Relaxed surfaces of Sb2S3 (R-3m)

Miller indices refer to the conventional cell with roughly a = 3.9 Å, c = 27.0 Å. A slab's termination, or an adsorbate's site, needn't be the most stable one. Unless it was free, the lattice is the bulk crystal's, which may come from another functional.

A (0001) slab (6 S and 4 Sb atoms), relaxed in r2SCAN+rVV10:
10
Lattice="3.8909 0 0 -1.9455 3.3696 0 0 0 30.0432" pbc="T T F"
S 0 0 7.135
Sb 1.945 1.123 8.559
S 0 2.246 10.37
Sb 0 0 12.176
S 1.945 1.123 13.606
S 0 2.246 16.437
Sb 0 0 17.867
S 1.945 1.123 19.673
Sb 0 2.246 21.484
S 0 0 22.908
